Relaxed structures from a DFT study of these cases:
- an O vacancy with added 2 H near the interface of amorphous HfO2 on amorphous InGaZn4O7
- an O vacancy near the interface of amorphous HfO2 on amorphous InGaZn4O7

They can include metastable forms and reference structures, such as a clean host or a free molecule. Learned potentials proposed many of the starting structures, and made any amorphous part.

A periodic cell (Ga11H2Hf40In11O156Zn44, charge +2), relaxed in r2SCAN:
264
Lattice="11 0 0 0 11 0 0 0 26.5684" pbc="T T T"
O 4.388 8.621 0.13
O 10.92 7.135 0.555
O 2.942 6.48 0.664
In 1.515 2.518 0.845
O 6.763 8.983 0.921
O 9.713 9.519 0.869
Zn 7.337 7.123 1.125
Zn 0.158 10.804 1.054
O 6.176 5.56 1.305
Zn 5.884 1.817 1.445
O 1.881 9.985 1.421
O 1.288 4.472 1.489
Zn 2.871 8.379 1.474
O 5.178 10.995 1.52
In 7.981 10.528 1.584
O 10.876 1.587 2.009
Zn 4.426 6.006 1.979
Zn 3.333 0.061 2.16
Zn 10.155 7.947 2.193
O 7.803 1.467 2.272
O 2.642 1.861 2.479
Zn 5.544 9.15 2.533
O 5.385 3.272 2.577
O 8.905 4.136 2.664
Zn 6.93 4.372 2.693
Ga 9.309 2.372 2.756
O 8.416 7.263 2.791
O 4.244 7.801 2.869
Zn 1.465 5.168 3.245
O 3.448 5.421 3.615
O 7.059 9.969 3.585
Zn 0.987 1.838 3.717
O 0.111 6.506 3.651
In 3.74 3.217 3.761
O 10.265 9.171 3.916
O 4 10.561 4.004
In 9.051 5.707 4.123
Zn 5.792 0.237 4.396
O 9.957 1.873 4.497
O 1.723 3.517 4.452
Zn 8.207 8.681 4.459
O 7.099 4.87 4.623
Ga 3.627 7.045 4.601
O 2.195 8.344 4.568
Zn 10.14 10.939 4.716
Ga 0.407 7.947 4.774
O 5.038 2.054 5.04
O 1.282 0.295 5.09
Ga 2.745 10.021 5.169
Zn 6.381 3.354 5.481
O 8.281 7.188 5.68
O 5.058 7.374 5.707
Zn 1.052 4.669 5.935
O 10.057 4.945 5.865
Zn 9.567 3.051 6.098
Zn 6.533 6.132 6.09
O 8.905 10.393 6.113
O 2.382 6.073 6.278
O 6.012 10.835 6.395
O 0.1 7.922 6.583
Ga 1.197 1.329 6.652
O 7.777 2.406 6.748
Zn 5.375 8.973 6.742
Zn 4.685 1.301 6.782
Ga 7.693 0.49 6.949
O 0.457 2.966 6.937
O 5.374 4.489 6.891
O 3.295 9.478 6.886
In 9.481 6.546 7.326
O 2.867 1.119 7.42
Zn 10.191 9.542 7.358
Zn 3.723 5.274 7.468
Zn 2.004 7.634 7.553
O 0.152 0.242 7.724
O 7.658 5.489 7.988
O 6.363 8.318 8.345
In 6.614 3.62 8.423
O 5.25 2.001 8.529
Ga 2.67 10.432 8.47
Zn 0.649 3.859 8.725
O 10.697 5.548 8.748
O 7.708 0.247 8.765
O 3.531 6.858 8.838
O 9.415 8.367 8.76
O 2.615 4.117 8.892
O 1.51 9.029 8.886
Zn 3.322 2.326 9.216
Zn 4.646 8.332 9.431
Ga 0.25 0.891 9.453
Zn 5.768 0.507 9.623
In 6.743 6.429 9.595
O 4.216 10.224 9.598
O 2.051 0.737 9.848
O 10.682 2.564 9.825
In 7.72 9.319 9.798
O 5.376 4.852 10.058
In 10.952 8.901 10.302
In 3.322 5.471 10.436
O 10.109 10.852 10.405
Zn 8.289 1.311 10.455
O 7.389 3.073 10.45
Ga 10.27 5.883 10.476
O 8.421 6.083 10.905
O 6.085 7.972 10.853
O 4.058 2.057 11.062
O 0.514 7.075 11.128
O 6.916 10.957 11.123
Zn 5.571 3.289 11.35
O 8.943 8.833 11.511
In 3.345 10.942 11.52
Zn 8.417 4.233 11.663
O 10.407 4.519 11.743
Zn 10.773 2.595 11.771
O 1.587 9.783 11.96
O 2.319 4.548 12.077
O 3.711 6.87 12.057
Zn 2.088 7.944 12.154
Zn 9.429 10.574 12.26
O 9.109 1.54 12.364
Zn 2.725 2.606 12.424
Zn 8.266 7.361 12.53
Ga 5.177 7.898 12.527
O 4.715 9.683 12.608
O 0.99 1.795 13.007
Zn 0.671 5.415 12.995
Zn 6.391 10.735 12.969
O 5.118 3.901 13.191
O 6.512 6.929 13.411
O 3.73 0.88 13.476
O 8.184 4.079 13.633
Zn 3.457 5.016 13.653
Zn 1.066 10.828 13.707
O 1.427 7.099 13.77
O 6.587 1.564 13.858
Ga 8.31 2.229 13.902
Zn 6.441 5.008 13.945
O 9.486 6.688 13.928
O 10.195 9.922 13.921
Zn 10.802 8.062 14.317
O 7.13 9.445 14.277
O 2.895 3.126 14.434
O 0.02 4.38 14.604
Zn 4.063 10.188 14.579
Hf 4.784 2.192 14.68
O 4.511 8.147 14.772
O 2.169 9.674 14.916
Hf 1.02 2.655 15.003
Hf 9.294 5.22 15.244
O 9.509 2.045 15.304
O 3.11 5.702 15.448
Hf 2.571 7.663 15.441
Hf 8.743 10.048 15.396
Hf 6.471 7.713 15.495
O 0.956 0.798 15.619
O 7.223 5.739 15.62
O 4.828 0.617 16.023
O 5.073 3.681 16.104
O 8.445 8.203 16.136
O 0.643 7.832 16.178
O 7.679 0.446 16.376
H 8.176 3.824 16.371
O 10.255 9.884 16.676
O 1.787 3.289 16.826
Hf 1.308 10.246 16.899
O 5.343 6.518 17.034
O 5.941 9.005 17
Hf 3.34 4.598 17.134
O 9.726 5.924 17.07
O 2.905 8.768 17.208
Hf 8.805 2.043 17.265
Hf 6.558 4.76 17.426
Hf 10.144 7.904 17.524
Hf 5.978 10.925 17.526
O 1.964 0.678 18.104
O 10.209 3.47 18.059
Hf 4.443 7.897 18.203
O 10.216 0.978 18.265
H 5.167 2.272 18.334
O 7.275 2.942 18.269
O 2.962 6.225 18.319
Hf 0.919 2.284 18.52
O 4.851 4.213 18.543
O 0.37 9.301 18.709
O 7.648 5.842 18.753
O 7.575 0.406 18.863
O 8.732 8.666 18.892
O 4.782 9.916 18.913
O 5.137 1.577 19.019
O 2.27 3.85 19.243
Hf 9.54 5.104 19.169
O 0.151 6.685 19.157
Hf 9.369 10.579 19.569
O 5.597 7.427 19.84
Hf 1.744 5.706 20.08
Hf 7.245 2.046 20.298
Hf 4.11 3.408 20.253
Hf 7.641 7.711 20.298
O 8.635 3.657 20.381
O 0.626 2.035 20.521
Hf 1.117 8.894 20.478
Hf 4.351 10.966 20.506
O 2.71 7.59 20.6
O 2.4 10.408 20.584
O 10.909 4.686 20.75
O 8.986 1.153 20.803
O 8.947 6.42 20.941
O 3.387 1.715 21.118
O 5.911 3.449 21.094
O 10.867 10.421 21.069
O 3.535 5.076 21.246
O 8.342 9.548 21.242
O 6.156 0.546 21.306
Hf 10.006 2.772 21.587
Hf 4.671 7.392 21.689
Hf 1.592 0.819 21.876
O 4.668 9.498 21.85
O 10.944 7.999 22.035
O 6.671 8.055 22.153
O 1.368 5.942 22.321
Hf 10.165 5.931 22.5
O 7.849 2.561 22.643
O 5.771 5.918 22.602
Hf 6.562 10.105 22.7
O 1.698 3.202 22.896
Hf 9.883 9.893 22.861
O 10.832 1.187 22.961
Hf 6.542 4.099 22.982
O 1.605 9.726 22.975
O 10.28 3.972 23.219
Hf 2.863 4.672 23.202
O 3.546 7.292 23.366
O 8.254 5.513 23.46
Hf 1.509 7.715 23.48
O 8.269 10.922 23.518
O 4.587 3.523 23.592
O 2.414 0.985 23.77
O 8.829 8.293 23.763
Hf 7.087 7.126 24.094
O 5.723 0.643 24.16
Hf 0.497 2.495 24.519
O 10.917 6.753 24.47
O 6.047 8.944 24.48
Hf 7.742 1.522 24.657
O 10.773 9.703 24.737
Hf 4.079 1.903 24.84
Zn 9.115 4.174 24.922
O 2.389 5.713 24.867
O 7.164 3.589 24.96
Hf 1.852 10.449 25.006
O 9.526 2.114 25.121
O 5.576 6.129 25.224
O 2.14 8.436 25.28
O 2.387 2.96 25.536
Hf 3.884 7.166 25.49
O 10.957 4.137 25.745
Hf 9.827 8.133 25.656
O 3.677 0.054 25.761
O 8.157 7.049 25.903
O 0.827 0.913 26.033
Hf 5.553 10.185 26.083
O 7.284 0.377 26.282
Zn 5.904 4.423 26.272
O 5.111 2.617 26.369
Hf 1.064 5.656 26.455

A periodic cell (Ga11H2Hf40In11O156Zn44, charge +2), relaxed in r2SCAN:
264
Lattice="11 0 0 0 11 0 0 0 26.5684" pbc="T T T"
O 4.387 8.619 0.13
O 10.928 7.117 0.551
O 2.951 6.469 0.658
In 1.466 2.517 0.864
O 6.764 8.974 0.916
O 9.705 9.497 0.875
Zn 7.33 7.115 1.123
Zn 0.129 10.797 1.069
O 6.17 5.553 1.306
O 1.882 9.987 1.341
Zn 5.884 1.806 1.444
O 1.272 4.477 1.497
Zn 2.863 8.371 1.451
O 5.169 10.987 1.515
In 7.978 10.517 1.591
O 10.848 1.572 2.034
Zn 4.42 6.002 1.973
Zn 3.318 0.061 2.136
Zn 10.155 7.926 2.187
O 7.785 1.452 2.3
O 2.618 1.853 2.486
Zn 5.532 9.148 2.514
O 5.374 3.266 2.57
O 8.893 4.13 2.671
Zn 6.918 4.37 2.692
Ga 9.287 2.365 2.777
O 8.412 7.259 2.79
O 4.23 7.804 2.862
Zn 1.462 5.179 3.244
O 3.443 5.425 3.618
O 7.042 9.96 3.583
Zn 0.974 1.845 3.728
In 3.726 3.215 3.748
O 0.104 6.516 3.652
O 10.257 9.18 3.909
O 3.985 10.572 3.99
In 9.044 5.706 4.122
Zn 5.78 0.241 4.381
Zn 8.199 8.678 4.443
O 9.947 1.88 4.516
O 1.715 3.525 4.455
O 7.089 4.881 4.619
Ga 3.622 7.059 4.589
O 2.187 8.357 4.566
Zn 10.132 10.944 4.714
Ga 0.399 7.96 4.771
O 5.029 2.062 5.032
O 1.272 0.301 5.094
Ga 2.739 10.034 5.165
Zn 6.367 3.365 5.47
O 8.273 7.197 5.677
O 5.047 7.388 5.706
Zn 1.047 4.683 5.932
O 10.051 4.959 5.867
Zn 9.561 3.067 6.104
Zn 6.526 6.147 6.08
O 8.898 10.406 6.113
O 2.371 6.091 6.28
O 6.007 10.85 6.387
Ga 1.191 1.346 6.647
O 0.092 7.941 6.58
O 7.767 2.426 6.743
Zn 5.374 8.989 6.732
Zn 4.68 1.313 6.774
Ga 7.687 0.509 6.937
O 0.452 2.982 6.938
O 5.37 4.512 6.882
O 3.293 9.496 6.882
In 9.476 6.565 7.321
O 2.862 1.14 7.415
Zn 10.186 9.563 7.355
Zn 3.72 5.296 7.454
Zn 1.998 7.658 7.546
O 0.148 0.262 7.725
O 7.654 5.513 7.99
O 6.363 8.343 8.344
In 6.613 3.645 8.409
O 5.249 2.025 8.515
Ga 2.668 10.456 8.464
Zn 0.646 3.884 8.718
O 10.691 5.571 8.746
O 7.711 0.274 8.754
O 3.526 6.889 8.838
O 9.412 8.388 8.758
O 2.612 4.14 8.879
O 1.51 9.053 8.881
Zn 3.323 2.352 9.201
Ga 0.251 0.92 9.449
Zn 4.645 8.363 9.423
Zn 5.769 0.536 9.612
In 6.74 6.455 9.595
O 4.215 10.254 9.592
O 2.051 0.765 9.845
O 10.683 2.591 9.824
In 7.721 9.347 9.788
O 5.367 4.882 10.043
In 10.952 8.928 10.294
Zn 8.295 1.347 10.432
O 7.393 3.109 10.437
In 3.314 5.495 10.418
O 10.114 10.876 10.399
Ga 10.268 5.912 10.473
O 8.418 6.11 10.908
O 6.065 7.994 10.855
O 4.068 2.09 11.046
O 0.523 7.101 11.112
O 6.922 10.985 11.106
Zn 5.58 3.323 11.331
O 8.942 8.867 11.505
In 3.343 10.979 11.511
Zn 8.422 4.255 11.663
O 10.408 4.551 11.743
Zn 10.79 2.63 11.769
O 1.596 9.806 11.959
O 2.307 4.574 12.058
O 3.716 6.864 12.105
Zn 2.084 7.963 12.15
Zn 9.425 10.614 12.248
O 9.113 1.59 12.332
Zn 2.752 2.653 12.417
Zn 8.266 7.397 12.522
Ga 5.172 7.937 12.537
O 4.711 9.724 12.603
Zn 6.394 10.761 12.943
O 1.019 1.834 12.999
Zn 0.663 5.45 12.995
O 5.14 3.963 13.16
O 6.523 6.992 13.422
O 3.729 0.939 13.461
O 8.2 4.106 13.646
Zn 3.508 5.128 13.559
Zn 1.065 10.867 13.695
O 6.577 1.592 13.814
O 1.403 7.138 13.767
Ga 8.3 2.252 13.874
Zn 6.461 5.066 13.937
O 9.522 6.729 13.895
O 10.194 9.998 13.915
Zn 10.785 8.146 14.304
O 7.147 9.527 14.284
O 2.938 3.2 14.454
O 0.003 4.346 14.595
Zn 4.083 10.254 14.59
Hf 4.81 2.229 14.66
O 4.519 8.208 14.764
O 2.19 9.73 14.912
Hf 1.085 2.683 14.993
Hf 9.333 5.289 15.229
O 9.398 1.844 15.295
O 3.138 5.767 15.381
Hf 2.575 7.728 15.418
Hf 8.736 10.205 15.409
Hf 6.497 7.828 15.505
O 0.964 0.842 15.618
O 7.292 5.828 15.593
O 4.782 0.695 16.027
O 5.142 3.767 16.04
O 8.458 8.305 16.127
O 0.637 7.916 16.153
H 8.245 3.865 16.332
O 7.575 0.472 16.452
O 10.248 9.961 16.67
O 1.802 3.331 16.828
Hf 1.304 10.27 16.888
Hf 3.366 4.606 16.989
O 5.409 6.543 17.037
O 5.891 9.089 17.001
O 9.766 5.977 17.06
O 2.89 8.741 17.218
Hf 8.77 2.046 17.279
Hf 6.669 4.855 17.343
Hf 10.132 7.967 17.505
Hf 5.875 0.058 17.625
O 10.227 3.492 18.01
O 1.952 0.694 18.096
O 7.229 2.973 18.203
H 5.248 3.177 18.24
Hf 4.47 7.923 18.204
O 10.175 1.007 18.304
O 3.038 6.117 18.288
Hf 0.907 2.288 18.537
O 4.893 4.07 18.471
O 7.696 5.855 18.734
O 0.363 9.332 18.676
O 7.549 0.426 18.905
O 8.74 8.674 18.902
O 4.759 9.889 18.948
O 5.075 1.536 19.2
Hf 9.589 5.103 19.171
O 0.222 6.727 19.192
O 2.296 3.749 19.295
Hf 9.358 10.588 19.594
O 5.637 7.412 19.829
Hf 1.815 5.649 20.071
Hf 7.198 2.02 20.329
Hf 4.073 3.2 20.283
O 8.658 3.609 20.317
Hf 7.666 7.7 20.314
Hf 1.11 8.811 20.418
O 0.629 1.972 20.534
O 2.763 7.557 20.527
Hf 4.365 10.959 20.545
O 2.4 10.336 20.569
O 10.946 4.649 20.719
O 8.962 1.114 20.849
O 8.978 6.391 20.928
O 5.882 3.446 21.096
O 10.877 10.361 21.065
O 3.554 5.005 21.207
O 3.357 1.634 21.288
O 8.349 9.522 21.261
O 6.176 0.513 21.388
Hf 10.002 2.733 21.575
Hf 4.685 7.379 21.674
Hf 1.559 0.699 21.901
O 4.694 9.452 21.878
O 10.953 7.992 22.044
O 6.696 8.006 22.161
O 1.39 5.953 22.291
Hf 10.197 5.902 22.488
O 7.835 2.558 22.621
O 5.741 5.895 22.62
Hf 6.571 10.059 22.737
Hf 9.875 9.874 22.867
O 10.813 1.16 22.953
O 1.722 3.26 22.958
Hf 6.532 4.086 22.984
O 1.631 9.728 23.015
O 10.283 3.95 23.192
Hf 2.918 4.704 23.18
O 3.54 7.276 23.347
O 8.26 5.499 23.442
Hf 1.509 7.713 23.486
O 8.271 10.907 23.539
O 4.597 3.494 23.608
O 2.312 1.002 23.832
O 8.816 8.288 23.78
Hf 7.092 7.09 24.105
O 5.72 0.597 24.199
Hf 0.528 2.47 24.507
O 10.917 6.728 24.461
O 6.034 8.896 24.5
Hf 7.738 1.511 24.664
O 10.772 9.676 24.743
Hf 4.049 1.9 24.857
Zn 9.131 4.15 24.905
O 2.407 5.706 24.864
O 7.172 3.581 24.958
O 9.528 2.106 25.095
Hf 1.835 10.433 25.074
O 5.575 6.104 25.232
O 2.133 8.406 25.295
Hf 3.894 7.165 25.481
O 2.396 2.936 25.598
O 10.973 4.114 25.737
Hf 9.826 8.108 25.657
O 3.673 0.043 25.762
O 8.163 7.013 25.91
O 0.793 0.905 26.065
Hf 5.556 10.185 26.074
O 7.293 0.377 26.298
Zn 5.906 4.406 26.273
O 5.124 2.598 26.363
Hf 1.075 5.641 26.441

A periodic cell (Ga11H2Hf40In11O156Zn44), relaxed in r2SCAN:
264
Lattice="11 0 0 0 11 0 0 0 26.5684" pbc="T T T"
O 4.387 8.601 0.079
O 10.932 7.111 0.526
O 2.96 6.436 0.619
In 1.484 2.514 0.873
O 6.744 8.968 0.934
O 9.708 9.489 0.858
Zn 7.335 7.115 1.136
Zn 0.12 10.803 1.073
O 1.902 9.991 1.199
O 6.173 5.556 1.292
Zn 2.884 8.366 1.438
Zn 5.881 1.802 1.481
O 1.254 4.479 1.462
O 5.173 10.983 1.505
In 7.981 10.492 1.621
O 10.848 1.572 2.011
Zn 4.42 5.981 1.979
Zn 3.315 0.046 2.123
Zn 10.154 7.903 2.19
O 7.783 1.448 2.276
O 2.621 1.833 2.482
O 5.341 3.288 2.539
O 8.883 4.128 2.649
Zn 5.528 9.128 2.575
Zn 6.904 4.364 2.7
Ga 9.28 2.365 2.775
O 8.408 7.257 2.777
O 4.206 7.787 2.832
Zn 1.438 5.17 3.225
O 3.425 5.407 3.587
O 0.092 6.521 3.617
O 7.039 9.958 3.59
Zn 0.963 1.833 3.733
In 3.721 3.211 3.772
O 10.261 9.18 3.884
O 3.986 10.539 3.961
In 9.028 5.707 4.121
Zn 5.773 0.246 4.393
O 1.688 3.527 4.417
O 9.943 1.871 4.501
O 2.178 8.353 4.519
Zn 8.214 8.72 4.518
O 7.078 4.871 4.608
Ga 3.581 7.011 4.619
Zn 10.143 10.937 4.726
Ga 0.395 7.955 4.757
O 5.03 2.053 5.025
O 1.271 0.288 5.084
Ga 2.74 10.015 5.156
Zn 6.384 3.35 5.497
O 5.064 7.385 5.643
O 8.277 7.185 5.672
Zn 1.054 4.679 5.917
O 10.061 4.955 5.851
Zn 9.568 3.06 6.11
Zn 6.521 6.134 6.09
O 8.885 10.34 6.088
O 2.41 6.092 6.219
O 5.998 10.833 6.379
Ga 1.189 1.333 6.647
O 0.108 7.923 6.569
O 7.78 2.39 6.728
Zn 5.369 8.963 6.71
Zn 4.685 1.313 6.783
Ga 7.691 0.474 6.923
O 0.465 2.983 6.925
O 5.373 4.497 6.888
O 3.28 9.456 6.871
In 9.483 6.549 7.324
O 2.859 1.101 7.403
Zn 10.206 9.544 7.363
Zn 3.709 5.263 7.463
Zn 2.002 7.655 7.537
O 0.093 0.283 7.709
O 7.676 5.483 7.969
O 6.361 8.308 8.31
In 6.635 3.607 8.414
O 5.233 2.005 8.534
Ga 2.674 10.437 8.464
O 7.704 0.244 8.746
Zn 0.643 3.87 8.715
O 10.712 5.571 8.76
O 3.489 6.873 8.821
O 9.425 8.377 8.765
O 2.61 4.122 8.873
O 1.479 9.063 8.869
Zn 3.319 2.336 9.212
Ga 0.239 0.911 9.444
Zn 4.644 8.336 9.371
Zn 5.777 0.497 9.601
In 6.738 6.417 9.571
O 4.211 10.228 9.597
O 2.043 0.754 9.839
O 10.669 2.585 9.829
In 7.717 9.315 9.775
O 5.352 4.87 10.07
In 10.945 8.92 10.312
Zn 8.298 1.332 10.429
In 3.299 5.484 10.423
O 10.105 10.884 10.422
O 7.386 3.084 10.474
Ga 10.267 5.894 10.484
O 6.067 7.985 10.817
O 8.412 6.098 10.919
O 4.039 2.079 11.081
O 6.932 10.976 11.123
O 0.504 7.091 11.163
Zn 5.562 3.311 11.343
O 8.936 8.855 11.522
In 3.342 10.969 11.514
Zn 8.404 4.245 11.678
Zn 10.761 2.612 11.77
O 10.387 4.538 11.773
O 1.595 9.798 11.981
O 2.28 4.583 12.086
O 3.711 6.847 12.139
Zn 2.084 7.949 12.167
Zn 9.377 10.603 12.258
O 9.104 1.575 12.393
Zn 2.716 2.659 12.409
Zn 8.266 7.371 12.517
Ga 5.179 7.926 12.462
O 4.705 9.7 12.616
O 0.995 1.818 13.011
Zn 0.652 5.452 13.005
Zn 6.368 10.776 12.95
O 5.127 3.946 13.198
O 6.498 7.014 13.426
O 3.741 0.907 13.509
Zn 3.486 5.118 13.598
O 8.181 4.11 13.692
Zn 1.05 10.854 13.686
O 1.401 7.143 13.808
O 6.568 1.587 13.877
Ga 8.283 2.256 13.91
Zn 6.437 5.08 13.932
O 9.49 6.731 13.942
O 10.17 9.986 13.941
Zn 10.781 8.137 14.308
O 7.102 9.538 14.319
O 2.911 3.182 14.431
O 10.979 4.369 14.628
Zn 4.049 10.233 14.588
Hf 4.784 2.241 14.686
O 4.478 8.233 14.852
O 2.148 9.729 14.94
Hf 1.056 2.692 14.981
Hf 9.284 5.274 15.252
O 9.399 1.935 15.364
O 3.116 5.752 15.436
Hf 8.716 10.165 15.417
Hf 2.559 7.704 15.467
Hf 6.458 7.834 15.495
O 0.925 0.858 15.639
O 7.231 5.838 15.608
O 4.79 0.711 16.082
O 5.097 3.772 16.085
O 8.437 8.293 16.144
O 0.623 7.941 16.195
O 7.597 0.48 16.463
H 8.198 3.898 16.468
O 10.213 9.97 16.709
O 1.793 3.313 16.809
Hf 1.279 10.281 16.883
O 5.363 6.622 17.033
O 5.905 9.105 17.031
Hf 3.35 4.614 17.099
O 9.747 5.987 17.077
O 2.872 8.813 17.247
Hf 8.788 2.031 17.311
Hf 6.522 4.925 17.39
Hf 10.117 7.971 17.524
Hf 5.897 0.043 17.609
O 10.208 3.493 18.009
O 1.968 0.693 18.1
O 7.078 2.956 18.218
Hf 4.436 7.98 18.22
O 10.215 1.018 18.305
H 6.19 2.523 18.347
O 2.939 6.244 18.267
Hf 0.94 2.3 18.493
O 4.866 4.356 18.524
O 0.329 9.355 18.723
O 7.685 5.854 18.758
O 7.625 0.527 18.918
O 8.71 8.704 18.904
O 4.763 9.934 18.967
Hf 9.594 5.13 19.148
O 5.16 1.572 19.172
O 2.324 3.821 19.191
O 0.182 6.735 19.174
Hf 9.397 10.594 19.602
O 5.633 7.452 19.828
Hf 1.816 5.691 20.037
Hf 4.188 3.303 20.12
O 8.701 3.575 20.281
Hf 7.664 7.702 20.308
Hf 1.14 8.875 20.45
O 0.694 2.008 20.504
Hf 7.264 2.005 20.5
O 2.769 7.59 20.547
Hf 4.395 0.021 20.557
O 2.441 10.385 20.6
O 10.971 4.66 20.685
O 9.045 1.111 20.911
O 8.981 6.394 20.928
O 5.918 3.489 21.098
O 10.916 10.407 21.081
O 3.397 1.717 21.204
O 3.531 5.009 21.186
O 8.374 9.533 21.261
O 6.201 0.516 21.426
Hf 10.103 2.768 21.539
Hf 4.688 7.409 21.673
Hf 1.626 0.776 21.91
O 4.721 9.483 21.876
O 10.968 8.018 22.029
O 6.712 8.01 22.159
O 1.385 5.955 22.28
Hf 10.198 5.93 22.49
O 7.782 2.553 22.614
O 5.732 5.91 22.593
Hf 6.6 10.04 22.76
O 10.849 1.183 22.947
O 1.687 3.195 22.911
Hf 9.906 9.913 22.869
Hf 6.506 4.114 23.006
O 1.653 9.729 23.022
Hf 2.882 4.653 23.126
O 10.271 3.978 23.159
O 3.559 7.318 23.349
O 8.254 5.512 23.441
Hf 1.527 7.719 23.475
O 8.29 10.932 23.535
O 4.585 3.503 23.614
O 2.362 0.983 23.843
O 8.829 8.312 23.771
Hf 7.111 7.104 24.113
O 5.736 0.602 24.202
O 10.914 6.741 24.435
Hf 0.524 2.45 24.528
O 6.071 8.909 24.499
Hf 7.724 1.506 24.685
O 10.783 9.699 24.744
O 2.407 5.686 24.806
Hf 4.068 1.897 24.868
Zn 9.136 4.153 24.885
O 7.188 3.586 24.961
O 9.528 2.108 25.08
Hf 1.863 10.415 25.111
O 5.595 6.087 25.204
O 2.114 8.374 25.299
Hf 3.9 7.128 25.462
O 2.404 2.938 25.59
O 10.975 4.126 25.694
Hf 9.837 8.129 25.658
O 3.698 0.048 25.772
O 8.168 7.041 25.908
O 0.797 0.912 26.046
Hf 5.57 10.176 26.1
O 7.329 0.339 26.29
Zn 5.928 4.396 26.294
O 5.164 2.58 26.358
Hf 1.086 5.644 26.412
